Relaxed structures: amorphous Hf0.8Ho0.2O1.63N0.18 on GaN

The learned potential PET-MAD made the insulator by melting and quenching. DFT then relaxed each cell, the stacks only partly.

A periodic stack with two interfaces, and hydrogen caps where the channel is cut (Ga120H18Hf32Ho8N128O73), relaxed in r2SCAN:
379
Lattice="9.5674 5.5237 0 -9.5674 5.5237 0 0 0 46.1109" pbc="T T T"
Ga -4.732 2.782 -0.002
Ga -1.569 2.817 0.017
Ga 6.41 5.547 0.029
Ga 1.602 8.292 0.039
Ga -0.007 0.072 0.085
Ga -6.303 5.581 0.107
Ga -3.156 5.552 0.326
N -7.936 4.649 0.628
N 4.786 4.618 0.599
N -1.542 4.67 0.648
N 3.212 7.389 0.631
N -3.144 1.863 0.672
N 0.016 1.9 0.679
N 3.184 1.89 0.651
N -4.743 4.609 0.697
N 7.991 4.623 0.659
N 1.574 4.658 0.66
N -3.211 7.399 0.651
N -0.007 7.438 0.665
Ga -3.18 1.841 2.595
Ga 0.007 1.853 2.6
Ga 3.185 1.86 2.587
Ga -7.973 4.606 2.592
Ga -4.788 4.592 2.649
Ga -1.567 4.603 2.615
Ga 1.591 4.611 2.58
Ga 4.78 4.605 2.563
Ga 7.974 4.604 2.594
Ga -3.195 7.391 2.615
Ga -0.004 7.371 2.587
Ga 3.191 7.362 2.58
N 0 0 3.237
N -4.784 2.762 3.237
N -1.595 2.762 3.237
N 1.595 2.762 3.237
N 4.784 2.762 3.237
N -6.378 5.524 3.237
N -3.189 5.524 3.237
N 0 5.524 3.237
N 3.189 5.524 3.237
N 6.378 5.524 3.237
N -1.595 8.286 3.237
N 1.595 8.286 3.237
Ga 0 0 5.194
Ga -4.784 2.762 5.194
Ga -1.595 2.762 5.194
Ga 1.595 2.762 5.194
Ga 4.784 2.762 5.194
Ga -6.378 5.524 5.194
Ga -3.189 5.524 5.194
Ga 0 5.524 5.194
Ga 3.189 5.524 5.194
Ga 6.378 5.524 5.194
Ga -1.595 8.286 5.194
Ga 1.595 8.286 5.194
N -3.189 1.841 5.835
N 0 1.841 5.835
N 3.189 1.841 5.835
N -7.973 4.603 5.835
N -4.784 4.603 5.835
N -1.595 4.603 5.835
N 1.595 4.603 5.835
N 4.784 4.603 5.835
N 7.973 4.603 5.835
N -3.189 7.365 5.835
N 0 7.365 5.835
N 3.189 7.365 5.835
Ga -3.189 1.841 7.792
Ga 0 1.841 7.792
Ga 3.189 1.841 7.792
Ga -7.973 4.603 7.792
Ga -4.784 4.603 7.792
Ga -1.595 4.603 7.792
Ga 1.595 4.603 7.792
Ga 4.784 4.603 7.792
Ga 7.973 4.603 7.792
Ga -3.189 7.365 7.792
Ga 0 7.365 7.792
Ga 3.189 7.365 7.792
N 0 0 8.432
N -4.784 2.762 8.432
N -1.595 2.762 8.432
N 1.595 2.762 8.432
N 4.784 2.762 8.432
N -6.378 5.524 8.432
N -3.189 5.524 8.432
N 0 5.524 8.432
N 3.189 5.524 8.432
N 6.378 5.524 8.432
N -1.595 8.286 8.432
N 1.595 8.286 8.432
Ga 0 0 10.389
Ga -4.784 2.762 10.389
Ga -1.595 2.762 10.389
Ga 1.595 2.762 10.389
Ga 4.784 2.762 10.389
Ga -6.378 5.524 10.389
Ga -3.189 5.524 10.389
Ga 0 5.524 10.389
Ga 3.189 5.524 10.389
Ga 6.378 5.524 10.389
Ga -1.595 8.286 10.389
Ga 1.595 8.286 10.389
N -3.189 1.841 11.029
N 0 1.841 11.029
N 3.189 1.841 11.029
N -7.973 4.603 11.029
N -4.784 4.603 11.029
N -1.595 4.603 11.029
N 1.595 4.603 11.029
N 4.784 4.603 11.029
N 7.973 4.603 11.029
N -3.189 7.365 11.029
N 0 7.365 11.029
N 3.189 7.365 11.029
H -3.189 1.841 12.049
H 0 1.841 12.049
H 3.189 1.841 12.049
H -7.973 4.603 12.049
H -1.595 4.603 12.049
H 4.784 4.603 12.049
H -3.189 7.365 12.049
H 0 7.365 12.049
H 3.189 7.365 12.049
H -3.189 1.841 16.009
H 0 1.841 16.009
H 3.189 1.841 16.009
H -7.973 4.603 16.009
H -1.595 4.603 16.009
H 4.784 4.603 16.009
H -3.189 7.365 16.009
H 0 7.365 16.009
H 3.189 7.365 16.009
N -3.189 1.841 17.029
N 0 1.841 17.029
N 3.189 1.841 17.029
N -7.973 4.603 17.029
N -4.784 4.603 17.029
N -1.595 4.603 17.029
N 1.595 4.603 17.029
N 4.784 4.603 17.029
N 7.973 4.603 17.029
N -3.189 7.365 17.029
N 0 7.365 17.029
N 3.189 7.365 17.029
Ga 0 0 17.669
Ga -4.784 2.762 17.669
Ga -1.595 2.762 17.669
Ga 1.595 2.762 17.669
Ga 4.784 2.762 17.669
Ga -6.378 5.524 17.669
Ga -3.189 5.524 17.669
Ga 0 5.524 17.669
Ga 3.189 5.524 17.669
Ga 6.378 5.524 17.669
Ga -1.595 8.286 17.669
Ga 1.595 8.286 17.669
N 0 0 19.626
N -4.784 2.762 19.626
N -1.595 2.762 19.626
N 1.595 2.762 19.626
N 4.784 2.762 19.626
N -6.378 5.524 19.626
N -3.189 5.524 19.626
N 0 5.524 19.626
N 3.189 5.524 19.626
N 6.378 5.524 19.626
N -1.595 8.286 19.626
N 1.595 8.286 19.626
Ga -3.189 1.841 20.266
Ga 0 1.841 20.266
Ga 3.189 1.841 20.266
Ga -7.973 4.603 20.266
Ga -4.784 4.603 20.266
Ga -1.595 4.603 20.266
Ga 1.595 4.603 20.266
Ga 4.784 4.603 20.266
Ga 7.973 4.603 20.266
Ga -3.189 7.365 20.266
Ga 0 7.365 20.266
Ga 3.189 7.365 20.266
N -3.189 1.841 22.223
N 0 1.841 22.223
N 3.189 1.841 22.223
N -7.973 4.603 22.223
N -4.784 4.603 22.223
N -1.595 4.603 22.223
N 1.595 4.603 22.223
N 4.784 4.603 22.223
N 7.973 4.603 22.223
N -3.189 7.365 22.223
N 0 7.365 22.223
N 3.189 7.365 22.223
Ga 0 0 22.863
Ga -4.784 2.762 22.863
Ga -1.595 2.762 22.863
Ga 1.595 2.762 22.863
Ga 4.784 2.762 22.863
Ga -6.378 5.524 22.863
Ga -3.189 5.524 22.863
Ga 0 5.524 22.863
Ga 3.189 5.524 22.863
Ga 6.378 5.524 22.863
Ga -1.595 8.286 22.863
Ga 1.595 8.286 22.863
N 0 0 24.82
N -4.784 2.762 24.82
N -1.595 2.762 24.82
N 1.595 2.762 24.82
N 4.784 2.762 24.82
N -6.378 5.524 24.82
N -3.189 5.524 24.82
N 0 5.524 24.82
N 3.189 5.524 24.82
N 6.378 5.524 24.82
N -1.595 8.286 24.82
N 1.595 8.286 24.82
Ga -3.183 1.838 25.445
Ga -4.788 4.616 25.441
Ga -1.604 4.602 25.438
Ga 1.572 4.588 25.417
Ga 4.811 4.586 25.443
Ga 3.176 7.384 25.411
Ga 0 1.82 25.469
Ga -6.377 7.359 25.46
Ga -3.187 7.361 25.49
Ga -0.003 7.366 25.476
Ga -1.588 10.119 25.525
Ga 1.583 10.124 25.507
N -1.612 4.579 27.35
N 0.004 1.769 27.396
N -4.826 4.596 27.357
N 1.573 4.563 27.387
N 4.794 4.574 27.422
N -6.402 7.335 27.39
N -3.209 7.327 27.426
N -0.007 7.318 27.422
N 3.144 7.337 27.372
N 6.376 7.359 27.371
N -1.612 10.074 27.497
N 1.565 10.064 27.466
Ga 3.179 5.488 27.682
Ga 4.768 8.275 27.911
Ga -1.572 2.74 27.963
Ga 1.574 2.705 28.006
Ga -3.211 5.449 28.044
Ga -6.407 5.505 28.034
Ga -0.051 5.471 28.023
Ga 6.392 5.543 28.108
Ga -4.813 8.228 28.111
Ga -1.608 8.208 28.116
Ga 1.548 8.222 28.107
Ga -0.019 11.006 28.242
O 4.536 8.323 29.709
O -1.445 2.796 29.769
O -3.288 5.291 29.848
O 0.022 5.277 29.843
O 1.577 2.758 29.856
O -6.542 5.495 29.906
O 6.194 5.835 29.887
O -1.534 7.683 29.908
O 1.598 8.004 30.018
N -4.911 8.152 29.971
O -0.033 10.948 30.03
Hf 3.093 9.225 30.812
Hf -3.353 6.944 30.923
Ho -3.323 2.3 31
Hf -0.017 3.472 31.04
Hf 3.011 1.949 31.134
Hf -0.031 6.915 31.176
Ho 5.104 4.567 31.273
O -5.038 6.418 32.013
O -3.245 8.67 32.116
Ho 0.042 10.857 32.109
O -4.927 3.448 32.228
O 3.182 3.768 32.194
O 0.568 5.129 32.22
O 1.15 1.857 32.335
O -1.543 2.973 32.253
O 5.063 6.422 32.298
O -1.747 6.582 32.274
O -7.331 4.521 32.416
O -0.006 8.612 32.385
O 2.269 7.07 33.192
Hf 2.174 4.953 33.493
Hf -1.864 8.294 33.503
O 7.73 4.856 33.55
Hf -5.328 5.069 33.556
Hf 4.339 7.343 33.929
Hf 1.479 8.82 34.156
Ho -1.871 3.518 34.281
O -8.827 5.189 34.324
O -3.517 5.055 34.364
O -6.315 6.437 34.637
O 6.241 7.44 34.639
Hf 1.31 1.647 34.671
N -6.084 3.545 34.754
O 3.659 5.587 34.848
O -0.266 7.904 34.843
N 1.266 3.825 34.905
O -0.741 1.785 35.023
O -2.984 7.83 35.063
Hf 7.488 5.86 35.215
O -1.38 4.922 35.878
Hf -2.952 6.125 36.057
O 5.896 5.42 36.439
Ho -6.549 4.982 36.548
O 1.51 8.941 36.506
O 1.571 1.115 36.601
Hf 0.472 4.583 36.694
Hf -0.408 8.37 36.795
O -1.293 10.204 36.802
Hf 3.887 5.08 36.887
O 0.9 6.501 37.125
O -4.41 5.365 37.174
O -1.777 7.028 37.488
O 3.726 6.806 37.596
O -0.345 3.05 37.77
N 2.199 4.071 37.917
Hf 1.581 2.102 38.32
Hf 6.851 5.065 38.311
Hf 2.167 7.749 38.355
O 4.946 4.231 38.451
O -6.351 3.958 38.608
O 0.169 8.387 38.839
Hf -4.714 5.085 39.224
O 7.456 6.726 39.151
N -6.137 6.853 39.159
O -8.886 5.671 39.548
Hf -1.328 2.992 39.644
O -3.416 6.593 39.573
Hf -1.458 7.039 39.556
N -2.285 9.092 39.598
O -0.588 5.108 39.729
Hf -4.661 8.324 39.87
O -3.358 3.727 40.006
Hf 1.592 4.7 40.024
O 1.996 6.682 40.04
O 0.786 2.746 40.076
Hf -0.367 9.688 40.525
O 3.256 3.726 40.722
Hf -7.254 5.942 40.772
N -5.406 5.072 41.296
O -0.501 7.642 41.289
O -1.204 2.931 41.648
O -3.913 7.826 41.794
N 1.344 9.837 41.79
Hf -4.168 3.472 41.917
O 7.965 4.793 42.033
O 1.325 4.913 42.085
O 6.147 7.127 42.066
O 3.621 7.785 42.15
O 2.767 1.599 42.334
Ho 1.402 7.255 42.38
O 4.745 4.664 42.472
Hf 2.88 3.732 42.895
Hf -4.841 6.385 42.889
Ho -1.489 1.264 43
Ho -0.956 4.627 42.981
O -3.27 5.036 42.983
Hf -3.04 9.289 42.986
Hf 4.673 6.507 43.293
Hf -7.871 4.794 43.654
O 3.096 5.534 44.243
O -4.881 8.157 44.185
O 0.096 0.195 44.345
O -4.522 2.697 44.329
O -1.411 3.01 44.338
O 1.659 3.054 44.289
O 6.452 5.564 44.279
O 0.03 5.989 44.254
O -1.992 8.348 44.316
O 1.58 8.479 44.308
O -6.066 5.45 44.37
Ga 4.758 2.777 46.035
Ga 0.052 5.635 46.022
Ga 1.578 2.825 46.064
Ga 3.15 5.534 46.099
Ga -1.59 8.312 46.066

A periodic stack with two interfaces, and hydrogen caps where the channel is cut (Ga120H18Hf32Ho8N128O73), relaxed in r2SCAN:
379
Lattice="9.5674 5.5237 0 -9.5674 5.5237 0 0 0 45.2692" pbc="T T T"
Ga 3.137 5.535 0.049
Ga 9.508 5.502 0.021
Ga 1.545 8.308 0.013
Ga -1.649 2.715 0.058
Ga -0.074 5.468 0.161
N -0.025 1.832 0.639
N 3.137 1.854 0.605
N -4.831 4.61 0.598
N 4.742 4.616 0.61
N 7.922 4.585 0.649
N -3.265 7.372 0.599
N -0.064 7.35 0.637
N 3.157 7.379 0.63
N -1.701 4.577 0.65
N 1.563 4.575 0.683
N 6.325 7.358 0.672
N 1.548 10.131 0.657
Ga 0.003 1.841 2.59
Ga 3.185 1.847 2.563
Ga -7.977 4.606 2.594
Ga -4.787 4.606 2.562
Ga -1.622 4.598 2.601
Ga 1.598 4.592 2.615
Ga 4.785 4.603 2.565
Ga 7.964 4.601 2.583
Ga -3.203 7.367 2.561
Ga -0.011 7.373 2.592
Ga 3.189 7.369 2.587
Ga 6.369 7.36 2.597
N 0 0 3.237
N -4.784 2.762 3.237
N -1.595 2.762 3.237
N 1.595 2.762 3.237
N 4.784 2.762 3.237
N -6.378 5.524 3.237
N -3.189 5.524 3.237
N 0 5.524 3.237
N 3.189 5.524 3.237
N 6.378 5.524 3.237
N -1.595 8.286 3.237
N 1.595 8.286 3.237
Ga 0 0 5.194
Ga -4.784 2.762 5.194
Ga -1.595 2.762 5.194
Ga 1.595 2.762 5.194
Ga 4.784 2.762 5.194
Ga -6.378 5.524 5.194
Ga -3.189 5.524 5.194
Ga 0 5.524 5.194
Ga 3.189 5.524 5.194
Ga 6.378 5.524 5.194
Ga -1.595 8.286 5.194
Ga 1.595 8.286 5.194
N -3.189 1.841 5.835
N 0 1.841 5.835
N 3.189 1.841 5.835
N -7.973 4.603 5.835
N -4.784 4.603 5.835
N -1.595 4.603 5.835
N 1.595 4.603 5.835
N 4.784 4.603 5.835
N 7.973 4.603 5.835
N -3.189 7.365 5.835
N 0 7.365 5.835
N 3.189 7.365 5.835
Ga -3.189 1.841 7.792
Ga 0 1.841 7.792
Ga 3.189 1.841 7.792
Ga -7.973 4.603 7.792
Ga -4.784 4.603 7.792
Ga -1.595 4.603 7.792
Ga 1.595 4.603 7.792
Ga 4.784 4.603 7.792
Ga 7.973 4.603 7.792
Ga -3.189 7.365 7.792
Ga 0 7.365 7.792
Ga 3.189 7.365 7.792
N 0 0 8.432
N -4.784 2.762 8.432
N -1.595 2.762 8.432
N 1.595 2.762 8.432
N 4.784 2.762 8.432
N -6.378 5.524 8.432
N -3.189 5.524 8.432
N 0 5.524 8.432
N 3.189 5.524 8.432
N 6.378 5.524 8.432
N -1.595 8.286 8.432
N 1.595 8.286 8.432
Ga 0 0 10.389
Ga -4.784 2.762 10.389
Ga -1.595 2.762 10.389
Ga 1.595 2.762 10.389
Ga 4.784 2.762 10.389
Ga -6.378 5.524 10.389
Ga -3.189 5.524 10.389
Ga 0 5.524 10.389
Ga 3.189 5.524 10.389
Ga 6.378 5.524 10.389
Ga -1.595 8.286 10.389
Ga 1.595 8.286 10.389
N -3.189 1.841 11.029
N 0 1.841 11.029
N 3.189 1.841 11.029
N -7.973 4.603 11.029
N -4.784 4.603 11.029
N -1.595 4.603 11.029
N 1.595 4.603 11.029
N 4.784 4.603 11.029
N 7.973 4.603 11.029
N -3.189 7.365 11.029
N 0 7.365 11.029
N 3.189 7.365 11.029
H -3.189 1.841 12.049
H 0 1.841 12.049
H 3.189 1.841 12.049
H -7.973 4.603 12.049
H -1.595 4.603 12.049
H 4.784 4.603 12.049
H -3.189 7.365 12.049
H 0 7.365 12.049
H 3.189 7.365 12.049
H -3.189 1.841 16.009
H 0 1.841 16.009
H 3.189 1.841 16.009
H -7.973 4.603 16.009
H -1.595 4.603 16.009
H 4.784 4.603 16.009
H -3.189 7.365 16.009
H 0 7.365 16.009
H 3.189 7.365 16.009
N -3.189 1.841 17.029
N 0 1.841 17.029
N 3.189 1.841 17.029
N -7.973 4.603 17.029
N -4.784 4.603 17.029
N -1.595 4.603 17.029
N 1.595 4.603 17.029
N 4.784 4.603 17.029
N 7.973 4.603 17.029
N -3.189 7.365 17.029
N 0 7.365 17.029
N 3.189 7.365 17.029
Ga 0 0 17.669
Ga -4.784 2.762 17.669
Ga -1.595 2.762 17.669
Ga 1.595 2.762 17.669
Ga 4.784 2.762 17.669
Ga -6.378 5.524 17.669
Ga -3.189 5.524 17.669
Ga 0 5.524 17.669
Ga 3.189 5.524 17.669
Ga 6.378 5.524 17.669
Ga -1.595 8.286 17.669
Ga 1.595 8.286 17.669
N 0 0 19.626
N -4.784 2.762 19.626
N -1.595 2.762 19.626
N 1.595 2.762 19.626
N 4.784 2.762 19.626
N -6.378 5.524 19.626
N -3.189 5.524 19.626
N 0 5.524 19.626
N 3.189 5.524 19.626
N 6.378 5.524 19.626
N -1.595 8.286 19.626
N 1.595 8.286 19.626
Ga -3.189 1.841 20.266
Ga 0 1.841 20.266
Ga 3.189 1.841 20.266
Ga -7.973 4.603 20.266
Ga -4.784 4.603 20.266
Ga -1.595 4.603 20.266
Ga 1.595 4.603 20.266
Ga 4.784 4.603 20.266
Ga 7.973 4.603 20.266
Ga -3.189 7.365 20.266
Ga 0 7.365 20.266
Ga 3.189 7.365 20.266
N -3.189 1.841 22.223
N 0 1.841 22.223
N 3.189 1.841 22.223
N -7.973 4.603 22.223
N -4.784 4.603 22.223
N -1.595 4.603 22.223
N 1.595 4.603 22.223
N 4.784 4.603 22.223
N 7.973 4.603 22.223
N -3.189 7.365 22.223
N 0 7.365 22.223
N 3.189 7.365 22.223
Ga 0 0 22.863
Ga -4.784 2.762 22.863
Ga -1.595 2.762 22.863
Ga 1.595 2.762 22.863
Ga 4.784 2.762 22.863
Ga -6.378 5.524 22.863
Ga -3.189 5.524 22.863
Ga 0 5.524 22.863
Ga 3.189 5.524 22.863
Ga 6.378 5.524 22.863
Ga -1.595 8.286 22.863
Ga 1.595 8.286 22.863
N 0 0 24.82
N -4.784 2.762 24.82
N -1.595 2.762 24.82
N 1.595 2.762 24.82
N 4.784 2.762 24.82
N -6.378 5.524 24.82
N -3.189 5.524 24.82
N 0 5.524 24.82
N 3.189 5.524 24.82
N 6.378 5.524 24.82
N -1.595 8.286 24.82
N 1.595 8.286 24.82
Ga -4.776 4.599 25.447
Ga 0.02 7.35 25.426
Ga -3.213 7.365 25.421
Ga -3.178 1.841 25.488
Ga 0.007 1.852 25.48
Ga 3.198 1.853 25.49
Ga -7.96 4.603 25.496
Ga -1.582 4.597 25.454
Ga 1.605 4.601 25.485
Ga 4.788 4.607 25.513
Ga 7.97 4.637 25.455
Ga 3.195 7.352 25.468
N -3.142 1.844 27.417
N 0.056 1.843 27.416
N -4.705 4.612 27.389
N -1.526 4.62 27.372
N 1.632 4.605 27.432
N 3.209 7.337 27.409
N -6.305 7.391 27.439
N -3.176 7.399 27.373
N 0.034 7.362 27.41
N -7.89 4.591 27.511
N 4.822 4.622 27.463
N 8.014 4.637 27.463
Ga -1.57 8.296 27.712
Ga -4.74 2.766 28.02
Ga -3.102 5.541 27.959
Ga -6.238 5.568 28.033
Ga 0.056 0.04 28.075
Ga -1.551 2.78 28.12
Ga 1.634 2.76 28.105
Ga 0.048 5.502 28.08
Ga 3.215 5.508 28.117
Ga 1.642 8.22 28.062
Ga 4.842 2.807 28.196
Ga 6.391 5.567 28.213
O -2.892 5.787 29.767
O 4.603 8.199 29.807
O 1.906 2.838 29.898
N -1.387 2.929 29.939
O -9.305 5.535 29.943
O -6.076 5.476 29.936
O 0.073 5.652 29.922
O 3.199 5.488 30.015
O 1.523 8.197 29.965
N 6.402 5.568 30.096
N -4.521 8.313 30.089
Hf -7.721 4.543 30.559
Hf -1.59 4.623 30.921
Hf 4.77 6.7 30.988
Hf 3.15 3.567 31.15
Hf -4.336 6.463 31.182
Ho -1.368 1.221 31.311
Hf 6.354 3.911 31.398
Hf 1.244 6.425 31.515
O -3.418 4.77 31.974
O -1.446 10.053 32.135
O -5.932 7.334 32.198
O 6.16 7.405 32.21
O 4.809 4.718 32.31
O -0.512 5.685 32.312
O 3.118 7.247 32.291
O -2.91 7.498 32.252
O 2.12 4.808 32.407
O -7.568 4.478 32.494
O -1.35 3.147 32.859
O 0.475 7.927 32.859
O 0.283 0.833 32.981
Hf -3.423 3.455 33.518
Hf -0.047 9.899 33.586
Hf -1.262 6.876 33.726
Ho -7.048 6.324 33.753
Hf 2.97 8.542 33.917
O -5.286 4.697 34.047
Ho 3.672 5.431 34.223
O 4.782 7.62 34.327
Hf -0.51 2.204 34.427
O 1.476 2.541 34.435
O -1.393 8.754 34.608
O -2.603 5.577 34.707
O 1.572 9.577 35.049
O -0.038 6.049 35.102
O 8.654 5.806 35.165
O 2.495 7.032 35.171
O -2.474 2.859 35.275
O 4.008 2.533 35.676
N 5.565 5.332 35.783
Ho -4.509 6.05 35.998
O -7.067 6.17 36.004
O -0.075 3.402 36.109
Hf 7.361 4.482 36.051
O 2.658 4.637 36.203
Hf -1.315 4.978 36.285
Hf 5.643 7.471 36.428
Hf 1.882 2.583 36.46
O -3.141 8.202 36.529
O -5.214 3.482 36.571
Hf 1.497 6.336 36.813
Hf -7.062 4.378 36.984
Hf 4.584 3.83 37.079
O -2.955 5.475 37.426
N -0.462 6.466 37.528
O -2.696 2.231 37.976
O -5.688 5.588 38.023
O 0.731 1.989 38.114
O 7.397 4.543 38.141
O 2.341 7.91 38.061
O 3.002 2.978 38.235
O 0.956 10.29 38.196
O 4.673 5.716 38.327
Hf -2.117 7.593 38.291
O 1.775 5.412 38.696
O -4.191 8.25 38.839
Ho -0.841 0.822 39.135
O -0.657 4.205 39.128
Ho -2.872 4.062 39.278
O -0.48 8.172 39.388
Hf 1.294 3.402 39.51
Hf -5.66 6.845 39.537
Hf 3.475 6.754 39.64
Hf -0.031 6.103 39.723
O -2.205 6.26 39.796
Hf 5.906 4.718 39.851
Hf 1.161 9.253 39.869
O 4.711 8.101 40.487
O -6.887 5.063 40.61
N 7.055 6.069 40.732
O 1.775 7.38 40.697
O 0.077 2.176 40.822
O 2.718 2.386 40.804
O 4.089 5.11 40.815
O -4.389 6.196 40.894
O -0.045 10.441 40.87
O -2.875 8.849 41.077
N 1.166 4.715 41.215
O -2.363 3.71 41.366
O -0.687 6.642 41.648
Hf -2.65 6.969 41.894
Ho -8.177 6.26 42.111
Hf -3.232 1.889 42.236
Hf -0.455 3.674 42.207
Ho -5.178 4.562 42.151
Hf 3.066 3.885 42.271
Hf 7.853 4.645 42.358
Hf 1.154 6.491 42.572
O 1.422 2.786 43.293
O -3.396 5.711 43.323
N 6.46 5.697 43.345
O -4.658 2.807 43.387
O 4.397 2.988 43.361
O -6.567 5.524 43.419
O -1.896 8.348 43.386
O -0.133 10.932 43.447
O -1.608 2.556 43.475
O 2.775 5.515 43.46
O 1.458 8.184 43.469
O -0.094 5.2 43.609
Ga 1.54 2.76 45.221
Ga 4.716 2.785 45.174
Ga -3.256 5.543 45.182
Ga 6.34 5.535 45.198
Ga -1.664 8.279 45.249
Ga -6.442 5.532 45.255
Ga 4.759 8.28 45.255
